Relaxed structures from a DFT study of NH3 adsorbed on Si(111), with one OH on each top Si atom

They can include metastable forms and reference structures, such as a clean host or a free molecule. Learned potentials proposed many of the starting structures, and made any amorphous part.

A slab (H21NO9Si54), relaxed in r2SCAN+rVV10 with the first 27 atoms held:
85
Lattice="11.531 0 0 -5.7655 9.9862 0 0 0 28" pbc="T T F"
H 1.922 1.11 5
H 5.765 1.11 5
H 9.609 1.11 5
H 0 4.439 5
H 3.844 4.439 5
H 7.687 4.439 5
H -1.922 7.768 5
H 1.922 7.768 5
H 5.765 7.768 5
Si 1.922 1.11 6.495
Si 5.766 1.11 6.495
Si 9.609 1.11 6.495
Si 0 4.438 6.495
Si 3.844 4.438 6.495
Si 7.687 4.438 6.495
Si -1.922 7.767 6.495
Si 1.922 7.767 6.495
Si 5.766 7.767 6.495
Si 0 0 7.28
Si 3.844 0 7.28
Si 7.687 0 7.28
Si -1.922 3.329 7.28
Si 1.922 3.329 7.28
Si 5.766 3.329 7.28
Si -3.844 6.657 7.28
Si 0 6.657 7.28
Si 3.844 6.657 7.28
Si 0 0.006 9.629
Si 3.845 0.006 9.629
Si -1.914 3.341 9.628
Si 1.922 3.326 9.628
Si 5.757 3.341 9.627
Si -0.013 6.655 9.633
Si 3.857 6.655 9.633
Si 7.688 6.652 9.637
Si 1.922 9.974 9.612
Si 7.687 2.213 10.34
Si 0 2.223 10.426
Si 3.844 2.223 10.424
Si 1.923 5.551 10.386
Si -3.843 8.877 10.403
Si 0.001 8.876 10.409
Si 3.845 8.877 10.408
Si -1.929 5.549 10.461
Si 5.774 5.55 10.462
Si 7.685 2.172 12.656
Si 1.922 5.517 12.725
Si -0.006 2.196 12.786
Si 3.848 2.197 12.784
Si -1.94 5.511 12.84
Si 5.785 5.511 12.841
Si -3.843 8.853 12.751
Si 0.005 8.851 12.762
Si 3.84 8.854 12.761
Si 1.922 1.074 13.543
Si 5.794 1.087 13.519
Si 9.578 1.089 13.52
Si 1.925 7.717 13.524
Si -1.918 7.755 13.546
Si 5.764 7.757 13.546
Si 7.689 4.307 13.588
Si 0.02 4.415 13.555
Si 3.826 4.416 13.554
O 1.921 0.923 15.21
O 5.886 1.047 15.187
O 9.476 1.053 15.186
O 7.691 3.928 15.194
O 0.106 4.345 15.223
O 3.74 4.343 15.222
O 1.929 7.548 15.192
O -1.887 7.793 15.227
O 5.736 7.797 15.227
H 6.171 1.885 15.576
H 9.181 1.889 15.571
H 0.287 5.191 15.648
H 3.561 5.189 15.649
H -1.834 8.685 15.591
H 5.716 8.691 15.591
H 1.923 1.758 15.691
H 1.948 8.378 15.682
H 7.691 4.72 15.848
H -3.038 6.617 16.493
H 6.868 6.604 16.507
N 7.687 6.053 16.753
H 7.697 5.912 17.754

A slab (H21NO9Si54), relaxed in r2SCAN+rVV10 with the first 27 atoms held:
85
Lattice="11.531 0 0 -5.7655 9.9862 0 0 0 28" pbc="T T F"
H 1.922 1.11 5
H 5.765 1.11 5
H 9.609 1.11 5
H 0 4.439 5
H 3.844 4.439 5
H 7.687 4.439 5
H -1.922 7.768 5
H 1.922 7.768 5
H 5.765 7.768 5
Si 1.922 1.11 6.495
Si 5.766 1.11 6.495
Si 9.609 1.11 6.495
Si 0 4.438 6.495
Si 3.844 4.438 6.495
Si 7.687 4.438 6.495
Si -1.922 7.767 6.495
Si 1.922 7.767 6.495
Si 5.766 7.767 6.495
Si 0 0 7.28
Si 3.844 0 7.28
Si 7.687 0 7.28
Si -1.922 3.329 7.28
Si 1.922 3.329 7.28
Si 5.766 3.329 7.28
Si -3.844 6.657 7.28
Si 0 6.657 7.28
Si 3.844 6.657 7.28
Si 0.002 0.004 9.627
Si 7.678 0.011 9.63
Si 1.913 3.336 9.621
Si 5.781 3.343 9.633
Si 9.606 3.323 9.627
Si 3.85 6.644 9.635
Si 0.017 6.661 9.631
Si 7.672 6.659 9.637
Si -1.92 9.968 9.616
Si 3.847 2.212 10.324
Si -0.002 2.221 10.42
Si 7.691 2.223 10.449
Si 1.931 5.543 10.444
Si -1.917 5.552 10.368
Si -3.844 8.88 10.423
Si 0.001 8.877 10.433
Si 3.836 8.874 10.372
Si 5.763 5.549 10.483
Si 3.847 2.183 12.632
Si -1.897 5.533 12.7
Si 3.823 8.848 12.705
Si 0.007 2.198 12.778
Si 7.691 2.209 12.823
Si 1.954 5.507 12.814
Si -3.848 8.864 12.783
Si 0 8.861 12.798
Si 5.759 5.526 12.877
Si 1.962 1.109 13.521
Si 5.727 1.111 13.532
Si 9.625 1.051 13.53
Si -0.001 4.421 13.539
Si -1.93 7.721 13.531
Si 1.927 7.736 13.55
Si 3.849 4.309 13.587
Si 7.746 4.448 13.564
Si 5.736 7.79 13.551
O 9.694 0.804 15.192
O 2.074 1.133 15.186
O 5.581 1.138 15.194
O 3.826 3.915 15.191
O -0.079 4.366 15.209
O 7.907 4.487 15.239
O -1.965 7.502 15.193
O 1.956 7.673 15.219
O 5.657 7.92 15.223
H 5.117 1.923 15.514
H 2.371 1.984 15.535
H 8.563 5.131 15.535
H 5.348 8.786 15.522
H 9.802 1.601 15.723
H 0.196 5.176 15.653
H -2.067 8.308 15.711
H 2.016 8.526 15.661
H 4.364 4.516 15.839
H 5.384 6.326 16.43
H 6.296 4.976 16.541
N 5.37 5.353 16.732
H 5.208 5.328 17.73

A slab (H21NO9Si54), relaxed in r2SCAN+rVV10 with the first 27 atoms held:
85
Lattice="11.531 0 0 -5.7655 9.9862 0 0 0 28" pbc="T T F"
H 1.922 1.11 5
H 5.765 1.11 5
H 9.609 1.11 5
H 0 4.439 5
H 3.844 4.439 5
H 7.687 4.439 5
H -1.922 7.768 5
H 1.922 7.768 5
H 5.765 7.768 5
Si 1.922 1.11 6.495
Si 5.766 1.11 6.495
Si 9.609 1.11 6.495
Si 0 4.438 6.495
Si 3.844 4.438 6.495
Si 7.687 4.438 6.495
Si -1.922 7.767 6.495
Si 1.922 7.767 6.495
Si 5.766 7.767 6.495
Si 0 0 7.28
Si 3.844 0 7.28
Si 7.687 0 7.28
Si -1.922 3.329 7.28
Si 1.922 3.329 7.28
Si 5.766 3.329 7.28
Si -3.844 6.657 7.28
Si 0 6.657 7.28
Si 3.844 6.657 7.28
Si -0.001 0.004 9.627
Si 3.855 0.011 9.63
Si -1.912 3.335 9.621
Si 1.926 3.323 9.627
Si 5.752 3.343 9.633
Si 7.683 6.645 9.635
Si -0.017 6.661 9.631
Si 3.86 6.659 9.637
Si 1.921 9.967 9.616
Si 7.686 2.211 10.324
Si 0.003 2.221 10.42
Si 3.842 2.224 10.449
Si -1.93 5.542 10.445
Si 1.919 5.552 10.366
Si -3.834 8.875 10.373
Si 0.001 8.877 10.433
Si 3.847 8.88 10.423
Si 5.77 5.549 10.483
Si 7.685 2.182 12.633
Si 1.899 5.531 12.697
Si -3.821 8.848 12.707
Si -0.007 2.198 12.778
Si 3.842 2.21 12.824
Si -1.952 5.506 12.815
Si 0.002 8.86 12.799
Si 3.849 8.864 12.783
Si 5.774 5.526 12.875
Si 1.909 1.053 13.53
Si 5.805 1.109 13.533
Si 9.571 1.109 13.521
Si 0.004 4.42 13.539
Si 1.933 7.718 13.53
Si 7.684 4.308 13.587
Si 3.788 4.449 13.563
Si -1.925 7.735 13.55
Si 5.797 7.79 13.552
O 1.839 0.81 15.193
O 5.951 1.137 15.195
O 9.46 1.128 15.185
O 7.703 3.913 15.192
O 0.083 4.365 15.209
O 3.624 4.493 15.238
O 1.97 7.492 15.191
O -1.947 7.672 15.22
O 5.875 7.92 15.224
H 6.418 1.922 15.514
H 9.169 1.981 15.537
H 2.981 5.151 15.529
H 6.189 8.784 15.524
H 1.733 1.609 15.721
H -0.169 5.182 15.653
H 2.085 8.294 15.713
H -1.984 8.527 15.662
H 7.168 4.516 15.84
H 6.152 6.329 16.432
H 5.24 4.979 16.545
N 6.166 5.356 16.735
H 6.329 5.33 17.733

A slab (H21NO9Si54), relaxed in r2SCAN+rVV10 with the first 27 atoms held:
85
Lattice="11.531 0 0 -5.7655 9.9862 0 0 0 28" pbc="T T F"
H 1.922 1.11 5
H 5.765 1.11 5
H 9.609 1.11 5
H 0 4.439 5
H 3.844 4.439 5
H 7.687 4.439 5
H -1.922 7.768 5
H 1.922 7.768 5
H 5.765 7.768 5
Si 1.922 1.11 6.495
Si 5.766 1.11 6.495
Si 9.609 1.11 6.495
Si 0 4.438 6.495
Si 3.844 4.438 6.495
Si 7.687 4.438 6.495
Si -1.922 7.767 6.495
Si 1.922 7.767 6.495
Si 5.766 7.767 6.495
Si 0 0 7.28
Si 3.844 0 7.28
Si 7.687 0 7.28
Si -1.922 3.329 7.28
Si 1.922 3.329 7.28
Si 5.766 3.329 7.28
Si -3.844 6.657 7.28
Si 0 6.657 7.28
Si 3.844 6.657 7.28
Si 0.002 0.005 9.628
Si 7.68 0.009 9.624
Si 1.911 3.337 9.622
Si 5.781 3.343 9.633
Si 9.605 3.327 9.628
Si 3.848 6.639 9.638
Si 0.015 6.66 9.631
Si 7.668 6.664 9.638
Si -1.922 9.97 9.615
Si 3.846 2.214 10.323
Si -0.004 2.224 10.421
Si 7.691 2.219 10.442
Si -1.924 5.558 10.369
Si -3.845 8.883 10.431
Si 0.003 8.879 10.419
Si 3.837 8.872 10.367
Si 1.926 5.542 10.454
Si 5.765 5.548 10.491
Si 3.848 2.186 12.632
Si -1.912 5.551 12.701
Si 3.822 8.844 12.697
Si 0.003 2.204 12.781
Si 7.691 2.208 12.811
Si 1.945 5.506 12.83
Si -3.848 8.872 12.794
Si 0.003 8.865 12.777
Si 5.758 5.528 12.89
Si 9.622 1.046 13.522
Si 1.961 1.121 13.526
Si 5.729 1.107 13.522
Si -0.027 4.43 13.538
Si -1.92 7.741 13.536
Si 1.924 7.742 13.547
Si 3.846 4.309 13.595
Si 7.745 4.441 13.565
Si 5.734 7.796 13.557
O 9.692 0.789 15.185
O 5.584 1.108 15.186
O 2.079 1.168 15.189
O 3.827 3.915 15.2
O -0.172 4.388 15.211
O 7.897 4.465 15.24
O -1.9 7.566 15.198
O 1.949 7.697 15.216
O 5.632 7.94 15.226
H 5.147 1.902 15.522
H 2.417 2.011 15.521
H 8.754 4.795 15.537
H 5.305 8.804 15.511
H 1.998 8.557 15.648
H 9.836 1.577 15.72
H 0.117 5.193 15.656
H -1.934 8.389 15.696
H 4.375 4.519 15.842
H 5.349 6.348 16.43
H 6.305 5.032 16.537
N 5.363 5.372 16.721
H 5.195 5.332 17.718
